Relaxed structures: amorphous Zn56Mg26Si18 oxide

A learned potential made each cell by melting and quenching, and DFT then relaxed it at 0 K.

A cell of the glass, with its volume free (Mg12O54Si8Zn26), relaxed in r2SCAN+rVV10:
100
Lattice="10.5184 0 0 0 10.5184 0 0 0 10.5184" pbc="T T T"
Zn 5.209 9.898 0.054
O 10.028 6.999 0.19
O 0.942 9.528 0.199
O 7.134 6.296 0.293
O 1.205 1.493 0.358
Si 2.138 0.116 0.474
O 9.603 3.873 0.47
Mg 6.669 1.761 0.591
O 6.037 3.552 0.577
Zn 4.086 3.534 0.805
Mg 9.896 0.437 0.892
Zn 1.087 3.507 0.908
O 2.307 7.105 0.875
O 4.261 5.518 1.004
O 8.657 9.294 1.089
Zn 8.425 7.358 1.35
Mg 0.728 7.979 1.418
O 8.433 1.734 1.545
O 5.862 0.286 1.632
Mg 6.382 5.134 1.821
Si 9.054 3.254 1.863
Si 2.959 6.041 1.899
O 2.819 10.318 1.906
O 2.047 4.698 2.176
O 3.8 2.368 2.341
Zn 7.552 10.343 2.313
O 10.449 3.084 2.735
O 7.971 4.14 2.665
O 10.417 0.152 2.906
Mg 4.455 0.313 2.972
O 7.411 6.907 3.025
O 3.345 6.762 3.281
O 0.575 7.752 3.292
O 5.458 4.316 3.41
Zn 1.672 0.047 3.457
Si 4.466 3.018 3.657
Mg 1.474 3.929 3.918
Zn 9.712 9.101 3.899
O 7.823 9.733 4.141
Zn 10.098 1.75 4.173
O 5.075 9.381 4.227
O 5.384 1.852 4.334
Zn 8.433 5.923 4.271
Zn 6.523 8.149 4.286
Zn 4.248 5.58 4.431
Mg 7.112 3.384 4.471
O 3.367 3.689 4.678
O 8.215 1.756 4.787
Si 0.702 7.066 4.773
O 2.839 0.226 4.854
O 1.076 5.524 5.052
O 9.655 7.343 5.229
Zn 3.61 8.577 5.193
O 0.802 2.674 5.342
O 8.723 4.402 5.304
Si 8.204 0.266 5.388
O 9.756 10.339 5.638
Zn 4.744 0.48 5.723
O 1.631 8.024 5.749
O 4.183 6.768 5.912
O 6.068 4.358 6.158
O 7.077 7.45 6.173
Zn 2.035 1.504 6.306
Zn 0.001 4.188 6.362
Zn 4.333 3.617 6.536
O 7.273 0.146 6.71
Mg 5.76 6.163 6.79
Mg 0.413 9.331 6.755
O 3.935 1.813 6.979
Zn 7.945 4.195 7.037
Zn 2.575 6.514 6.953
O 4.528 9.462 7.004
Zn 8.862 7.071 7.08
Zn 6.35 8.969 7.237
O 2.97 4.706 7.569
O 1.507 0.101 7.653
O 9.526 5.337 7.781
O 1.083 2.896 8.03
O 9.923 8.376 8.09
Zn 3.026 9.496 8.174
Mg 7.626 1.207 8.379
O 7.493 3.111 8.464
O 2.48 7.617 8.559
Si 2.211 3.838 8.736
Zn 0.413 1.248 8.821
Zn 4.38 1.505 8.805
O 5.611 6.02 8.761
O 7.232 8.213 8.884
O 9.214 0.589 9.394
Zn 6.419 4.302 9.42
Zn 0.758 7.838 9.369
O 6.053 0.808 9.464
Zn 8.847 9.169 9.548
O 3.391 3.039 9.57
Mg 10.01 5.26 9.72
Si 6.305 7.177 9.732
O 1.469 4.798 9.81
O 3.355 0.02 9.889
Mg 3.569 6.735 9.953
O 5.05 8.028 10.302

A cell of the glass, with its volume free (Mg12O53Si8Zn25), relaxed in r2SCAN+rVV10:
98
Lattice="10.5309 0 0 0 10.5309 0 0 0 10.5309" pbc="T T T"
Zn 0.832 8.045 0.092
Mg 9.099 2.441 0.264
Mg 3.932 0.623 0.435
O 8.024 4.032 0.581
Zn 8.507 10.223 0.727
Zn 1.05 0.529 0.844
O 0.941 6.221 0.76
O 1.829 9.325 1.136
Zn 1.246 3.139 1.218
O 6.957 9.19 1.233
Mg 2.805 5.634 1.423
O 9.807 1.041 1.452
O 2.615 1.698 1.487
Si 8.259 4.533 2.107
O 8.762 6.062 2.14
Zn 7.84 7.729 2.083
O 4.26 9.969 2.108
O 3.273 7.447 2.184
Si 2.937 9.049 2.282
Zn 0.034 6.883 2.402
O 2.17 4.061 2.53
O 9.41 3.604 2.828
O 6.877 4.392 2.903
O 9.568 8.559 2.882
Mg 6.058 9.671 3.004
Zn 3.273 2.369 3.145
O 4.378 5.212 3.168
O 7.809 0.017 3.428
Zn 8.914 1.713 3.368
Zn 4.76 7.096 3.364
O 6.494 7.718 3.504
O 2.199 9.299 3.718
Si 5.616 4.42 3.897
O 0.92 6.144 3.956
Si 9.016 9.582 4.031
O 5.126 2.875 4.145
Zn 2.505 4.999 4.145
O 10.121 0.247 4.405
Zn 10.178 4.693 4.407
Zn 1.546 0.279 4.645
Zn 1.934 7.69 4.729
O 2.729 1.778 4.886
O 5.424 10.079 4.901
Mg 7.319 6.945 5.116
O 8.121 2.132 5.225
O 3.923 7.705 5.212
O 5.978 5.24 5.263
O 8.51 8.712 5.306
Mg 6.322 1.286 5.425
O 8.754 5.616 5.631
Zn 3.924 3.179 5.808
O 10.519 3.389 5.798
Si 4.832 8.938 5.889
Mg 10.002 1.488 5.971
O 3.099 4.898 5.956
Zn 8.375 3.784 6.223
O 1.071 7.643 6.354
Mg 4.683 6.179 6.473
O 6.029 7.934 6.457
O 1.184 0.356 6.664
Zn 10.021 6.558 6.717
Mg 3.059 1.014 6.759
O 4.964 1.907 6.81
Zn 1.417 4.106 6.89
Zn 7.618 9.025 7.07
O 4.002 9.756 7.07
Zn 0.523 9.249 7.352
O 7.114 0.393 7.455
O 2.381 2.693 7.786
O 9.416 8.2 7.793
O 9.639 1.223 7.883
Zn 2.012 6.795 7.88
O 7.695 2.986 8.008
O 0.618 5.456 8.015
Si 8.106 1.409 8.32
Zn 5.724 2.967 8.27
O 3.876 6.648 8.265
Zn 5.369 0.325 8.425
O 5.659 4.849 8.546
Mg 0.874 1.682 8.571
O 1.497 8.387 8.88
O 7.241 8.358 8.992
Zn 2.976 9.479 8.965
Si 8.745 7.848 9.255
Si 4.549 5.715 9.413
Zn 3.224 2.926 9.495
O 8.815 6.238 9.513
O 2.113 0.675 9.658
O 4.854 1.916 9.685
Mg 10.516 5.188 9.834
Mg 7.17 5.268 9.829
O 4.642 9.712 9.8
O 7.957 1.131 9.902
O 0.271 3.197 10.129
O 3.446 4.8 10.212
Zn 5.865 8.39 10.378
O 5.546 6.441 10.49
O 9.496 8.655 10.457

A cell of the glass, with its volume free (Mg12O56Si9Zn26), relaxed in r2SCAN+rVV10:
103
Lattice="10.6195 0 0 0 10.6195 0 0 0 10.6195" pbc="T T T"
Zn 9.958 1.143 0.077
Si 0.941 6.547 0.086
O 0.873 10.548 0.186
O 3.152 1.235 0.343
Zn 6.812 1.694 0.264
Si 6.45 4.332 0.346
O 8.456 10.5 0.287
Zn 8.651 6.122 0.407
O 5.966 9.395 0.395
O 0.256 7.931 0.501
O 7.716 3.368 0.749
Si 2.163 0.197 1.132
O 0.031 2.727 1.085
O 3.092 9.39 1.137
Zn 3.595 5.118 1.196
O 8.014 7.717 1.158
O 1.695 5.804 1.303
Zn 4.418 2.338 1.365
Zn 9.473 8.921 1.392
O 5.652 5.058 1.552
O 6.025 1.466 2.038
Mg 6.495 8.432 2.082
Zn 9.075 3.321 2.167
O 9.146 5.276 2.159
Zn 1.542 2.798 2.281
O 3.299 3.577 2.369
O 4.692 7.543 2.386
O 1.749 0.706 2.6
Si 3.534 8.658 2.599
O 9.534 10.122 2.835
Zn 7.838 0.532 2.9
Mg 1.115 6.673 2.998
O 2.121 8.245 3.222
Zn 5.641 5.912 3.26
Zn 5.257 0.621 3.572
Mg 10.6 0.956 3.646
O 8.791 2.045 3.599
Si 8.868 6 3.593
O 6.675 9.766 3.574
O 3.978 9.854 3.596
O 9.987 7.175 3.775
O 7.365 6.616 3.889
O 0.815 2.816 4.09
Mg 3.136 4.137 4.315
O 1.873 5.625 4.4
Zn 9.699 9.054 4.489
Mg 2.28 9.752 4.581
O 9.064 4.829 4.736
O 4.9 4.964 4.722
O 4.955 1.854 5.096
Zn 0.392 4.528 5.078
O 0.46 10.306 5.157
Mg 8.747 2.957 5.318
Zn 6.474 9.268 5.414
Zn 1.517 1.993 5.763
O 8.339 8.726 5.831
Zn 5.586 3.524 5.913
Zn 7.604 6.907 5.864
O 2.825 0.524 6.015
Mg 1.886 6.737 6.032
O 2.777 3.436 6.091
O 2.573 8.505 6.142
Zn 4.772 6.025 6.34
Si 4.299 1.084 6.4
O 10.291 2.576 6.517
O 5.77 7.663 6.494
O 5.377 10.437 6.65
O 7.33 2.88 6.678
O 0.519 5.531 6.833
Mg 1.297 9.785 6.941
Mg 4.157 8.857 7.254
O 8.795 0.556 7.451
Zn 1.81 4.278 7.495
O 3.132 6.075 7.482
Zn 6.908 1.172 7.551
O 5.485 4.655 7.582
O 8.143 6.19 7.567
Zn 8.964 9.246 7.593
Si 10.029 1.577 7.78
O 4.324 1.873 7.816
Zn 7.408 4.426 7.919
Zn 10.023 6.587 7.948
O 0.776 0.724 8.036
O 0.068 8.472 8.017
Mg 6.577 7.066 8.595
Mg 4.235 3.622 8.792
O 2.945 9.841 8.758
Zn 2.572 1.252 8.913
O 7.574 8.742 8.932
Si 3.473 6.535 9.008
O 4.631 7.679 8.964
O 2.13 3.259 9.088
O 9.672 2.404 9.151
O 6.555 0.588 9.336
O 2.061 7.137 9.624
Mg 1.176 9.041 9.581
O 3.872 5.294 9.922
O 7.088 5.406 9.886
O 10.431 5.601 9.948
Zn 0.428 3.62 9.977
Si 7.198 9.854 10.04
Zn 4.295 9.485 10.088
O 5.411 3.202 10.347

A cell of the glass, with its volume free (Mg12O54Si8Zn26), relaxed in r2SCAN+rVV10:
100
Lattice="10.59 0 0 0 10.59 0 0 0 10.59" pbc="T T T"
Zn 5.968 7.846 0.393
Si 6.259 4.719 0.536
O 9.143 10.41 0.496
Zn 5.746 1.74 0.614
O 5.167 3.546 0.765
O 7.94 7.751 0.923
O 4.322 8.752 1.14
Zn 0.907 5.245 1.162
O 0.312 7.097 1.233
O 7.742 4.415 1.268
O 5.647 6.042 1.264
O 1.696 9.975 1.313
Zn 3.257 0.467 1.38
O 10.398 3.682 1.493
Zn 3.468 3.734 1.627
O 2.134 2.221 1.666
Zn 3.558 6.828 1.802
Mg 8.22 9.442 1.933
Zn 8.103 6.307 2.223
O 6.97 1.828 2.261
O 2.464 5.271 2.311
Si 0.721 2.649 2.387
Mg 8.602 2.933 2.511
O 10.212 1.461 2.681
Si 0.073 7.497 2.828
Mg 0.535 10.31 2.846
O 4.551 0.746 2.888
O 9.796 8.889 2.904
Mg 4.904 9.049 3.01
O 6.703 9.879 3.044
Si 6.187 0.823 3.245
O 9.792 6.212 3.309
Zn 5.494 5.573 3.443
O 4.446 7.199 3.518
O 4.426 4.022 3.636
O 1.408 7.812 3.692
O 1.099 3.208 3.877
Mg 2.521 4.516 4.064
O 7.231 6.09 4.06
O 8.753 3.374 4.437
O 1.335 0.195 4.544
Mg 3.238 0.525 4.486
Mg 8.972 5.259 4.741
O 6.303 1.306 4.813
O 4.363 9.597 4.912
Zn 0.001 1.871 4.956
Zn 5.151 3.004 5.018
Zn 3.643 7.812 5.141
Zn 1.144 8.935 5.276
Zn 6.724 7.214 5.549
O 3.453 2.031 5.61
Zn 7.723 2.515 5.812
O 2.56 4.455 6.004
Zn 5.872 10.156 6.027
O 7.398 8.895 6.244
O 9.216 1.345 6.344
O 9.937 5.824 6.41
O 4.969 6.864 6.466
O 2.243 7.692 6.497
Si 2.585 2.925 6.625
O 6.118 3.439 6.681
Zn 8.977 10.024 6.652
O 0.965 2.675 6.807
Zn 3.116 6.016 6.885
O 0.195 9.343 6.889
O 7.431 6.103 7.189
Zn 0.54 4.51 7.325
O 5.638 0.361 7.714
Zn 5.111 2.093 7.696
Si 8.925 5.833 7.719
Mg 5.835 5.141 7.802
Mg 0.602 7.611 7.867
Zn 10.116 1.725 8.046
O 3.352 2.84 8.042
Zn 4.359 7.955 8.009
Mg 7.544 8.267 8.167
Zn 1.601 10.019 8.156
O 9.368 4.435 8.449
O 1.465 5.825 8.439
O 4.048 5.535 8.596
O 9.26 7.157 8.611
O 8.46 9.957 8.613
O 3.28 9.319 8.814
O 1.023 1.096 9.134
O 5.894 8.289 9.135
Mg 5.018 10.191 9.396
O 8.653 1.882 9.455
Si 2.698 5.516 9.514
O 6.691 4.724 9.565
O 0.704 8.733 9.574
Zn 2.529 2.249 9.768
Si 8.181 0.351 9.856
Zn 8.453 3.73 9.986
O 2.297 4.166 10.331
O 6.668 0.255 10.424
O 4.055 1.131 10.354
Zn 9.704 7.903 10.45
O 2.807 6.731 10.557
Mg 2.484 8.64 10.572
Zn 0.4 10.504 10.554

A cell of the glass, with its volume free (Mg12O54Si8Zn26), relaxed in r2SCAN+rVV10:
100
Lattice="10.5873 0 0 0 10.5873 0 0 0 10.5873" pbc="T T T"
O 4.137 5.991 0.039
Mg 8.071 8.989 0.05
O 9.106 10.577 0.067
O 9.525 7.593 0.235
Mg 8.567 1.799 0.549
Zn 5.856 7.079 0.528
Zn 2.813 8.424 0.509
Mg 5.346 1.923 0.631
O 4.414 9.301 0.757
Mg 7.193 4.523 0.944
Mg 0.425 0.08 1.083
O 1.695 3.579 1.065
O 9.085 5.031 1.143
O 1.153 8.838 1.153
Si 2.698 2.328 1.279
O 7.025 2.679 1.299
Zn 2.917 5.156 1.478
O 7.173 8.28 1.611
Mg 0.339 7.231 1.749
O 2.111 0.959 1.938
O 9.98 2.04 1.916
Zn 8.308 6.752 1.924
Zn 0.023 4.094 2.04
O 4.03 2.846 2.095
O 6.334 5.847 2.147
Zn 3.77 10.568 2.401
O 5.593 0.52 2.531
O 1.401 5.833 2.493
O 9.982 10.234 2.813
Zn 6.481 9.482 2.936
Zn 6.674 2.076 3.079
O 3.95 5.408 3.157
Si 9.804 1.182 3.304
Si 5.29 6.254 3.33
O 9.687 6.997 3.331
O 4.929 7.902 3.388
O 2.868 9.437 3.727
O 9.933 4.318 3.916
Zn 9.31 8.896 3.936
O 8.371 1.496 4.03
Zn 4.149 3.204 4.103
Mg 2.259 5.773 4.331
O 0.352 1.492 4.431
Si 9.9 5.822 4.517
O 6.071 3.119 4.611
Si 3.878 8.502 4.571
O 7.473 9.164 4.578
Mg 1.895 0.294 4.669
O 5.934 6.064 4.796
O 3.37 1.547 4.949
O 3.223 7.228 5.334
Mg 10.033 2.953 5.359
Zn 7.139 7.45 5.397
O 3.135 4.379 5.527
O 0.605 5.995 5.512
O 8.589 6.025 5.468
Zn 7.096 4.587 5.629
Zn 7.255 1.901 5.662
O 10.04 8.59 5.651
O 4.59 9.346 5.78
Zn 4.585 0.727 6.301
Zn 2.39 2.695 6.288
Zn 4.341 5.667 6.338
O 8.375 3.282 6.381
Mg 7.857 9.793 6.492
O 1.698 9.892 6.523
Si 0.159 9.428 6.839
O 6.527 0.67 6.917
O 0.614 3.193 6.926
Mg 9.457 7.035 7.035
O 9.629 0.033 7.143
O 6.093 5.352 7.195
O 7.649 7.975 7.215
Zn 3.294 8.71 7.235
Zn 1.105 5.046 7.292
O 3.47 1.778 7.637
Zn 9.447 3.534 7.991
O 0.083 8.3 8.013
O 4.166 7.02 8.06
O 9.904 5.436 8.227
Mg 6.3 7.074 8.255
Zn 6.785 1.548 8.643
O 2.726 4.872 8.566
Zn 6.521 4.412 8.725
O 3.982 9.773 8.778
Zn 2.593 0.654 8.943
Zn 3.758 3.208 8.913
Zn 9.828 0.687 8.951
O 8.596 2.307 9.2
Si 3.267 6.277 9.234
O 5.631 2.986 9.429
O 6.226 8.464 9.649
O 0.967 0.112 9.66
O 2.074 7.249 9.708
Zn 0.438 8.62 9.839
O 7.087 5.823 9.921
Zn 9.232 5.891 9.942
Si 5.152 9.68 9.907
O 6.057 0.411 10.098
O 3.386 1.9 10.429

A cell of the glass, with its volume free (Mg12O56Si9Zn26), relaxed in r2SCAN+rVV10:
103
Lattice="10.7764 0 0 0 10.7764 0 0 0 10.7764" pbc="T T T"
O 2.372 4.83 0.065
Zn 4.984 9.077 0.264
Si 9.144 3.425 0.468
O 0.647 8.007 0.538
O 5.946 0.617 0.58
O 0.004 3.418 0.719
Zn 0.977 1.69 0.908
O 8.594 4.908 0.949
O 4.399 7.008 1.041
O 6.826 8.506 1.037
O 3.412 9.773 1.073
Mg 3.943 0.893 1.181
O 8.439 2.257 1.35
O 9.08 10.087 1.432
Mg 7.571 0.507 1.603
O 2.63 2.303 1.732
Mg 1.903 4.213 1.843
Zn 5.963 7.056 1.994
Si 0.545 7.488 2.066
O 1.406 6.171 2.393
O 9.76 7.156 2.52
Mg 8.237 8.517 2.49
Zn 3.336 6.508 2.591
O 0.231 1.195 2.725
Zn 9.512 5.218 2.651
Mg 10.469 10.148 2.788
O 1.093 8.737 3.003
Zn 3.091 9.549 2.99
O 4.119 0.422 3.205
Zn 8.005 2.593 3.247
O 3.454 4.633 3.154
O 0.364 3.851 3.46
O 7.269 0.836 3.584
Zn 3.068 2.015 3.568
O 6.837 7.341 3.624
Si 0.113 2.287 3.897
O 8.234 4.363 3.88
O 3.66 7.915 3.97
O 9.139 9.435 4.09
Zn 5.605 0.524 4.342
Zn 6.925 5.568 4.462
O 9.464 2.102 4.639
Si 3.898 4.448 4.707
O 1.375 1.883 4.924
O 4.322 2.848 4.862
Zn 5.223 7.497 5.007
Zn 9.723 7.939 5.014
Mg 1.926 8.042 4.97
O 2.053 10.074 5.048
Zn 8.738 0.279 5.094
Zn 0.818 4.914 5.108
O 5.105 5.478 5.053
O 0.42 6.851 5.39
O 2.649 4.755 5.699
Zn 8.687 3.879 5.818
Si 1.352 0.51 5.903
O 5.121 0.126 6.187
O 10.639 0.135 6.317
O 7.674 5.626 6.304
Zn 3.524 9.923 6.44
Mg 4.203 1.88 6.562
O 10.395 4.304 6.572
O 6.264 7.932 6.671
O 3.02 8.147 6.788
O 8.987 7.832 6.891
O 7.976 10.654 6.903
O 2.483 0.829 7.059
O 8.135 2.566 7.131
Si 7.598 6.998 7.129
Zn 10.557 6.125 7.296
Mg 6.242 9.918 7.495
Mg 2.693 4.602 7.691
Mg 9.791 9.715 7.668
Si 8.017 1.196 7.929
O 3.991 3.145 7.904
O 1.675 6.238 7.999
Mg 10.124 2.907 8.111
Si 2.072 7.799 8.09
O 0.697 8.655 8.187
Zn 5.109 7.385 8.428
O 1.225 3.266 8.596
O 6.56 0.923 8.709
O 4.31 5.751 8.657
O 7.311 6.701 8.744
O 9.368 0.97 8.801
Zn 2.597 2.013 8.943
Zn 5.138 4.144 9.076
O 5.693 9.024 9.183
O 10.14 5.944 9.251
O 9.093 9.086 9.426
O 2.922 8.108 9.461
O 8.907 3.466 9.636
Zn 8.35 5.347 9.672
Mg 10.453 7.767 9.693
O 4.045 1.172 9.887
Zn 0.744 4.687 9.907
Si 5.654 1.5 10.006
Zn 7.443 8.479 9.999
O 6.032 3.046 10.225
Zn 3.333 6.313 10.345
O 0.905 0.245 10.481
Zn 9.783 10.616 10.461
Zn 1.959 9.435 10.644
